Relaxed crystal structures

LiBiSe2 (R-3m), relaxed in PBEsol:
{"group": "R-3m", "cell": {"a": 4.08, "c": 19.498}, "sites": [["Li", "3a", 0, 0, 0], ["Bi", "3b", 0, 0, 0.5], ["Se", "6c", 0, 0, 0.256]]}

LiBiSe2 (P3m1), relaxed in r2SCAN:
{"group": "P3m1", "cell": {"a": 4.173, "c": 7.051}, "sites": [["Bi", "1a", 0, 0, 0], ["Se", "1b", "1/3", "2/3", 0.2229], ["Se", "1c", "2/3", "1/3", 0.7363], ["Li", "1b", "1/3", "2/3", 0.587]]}
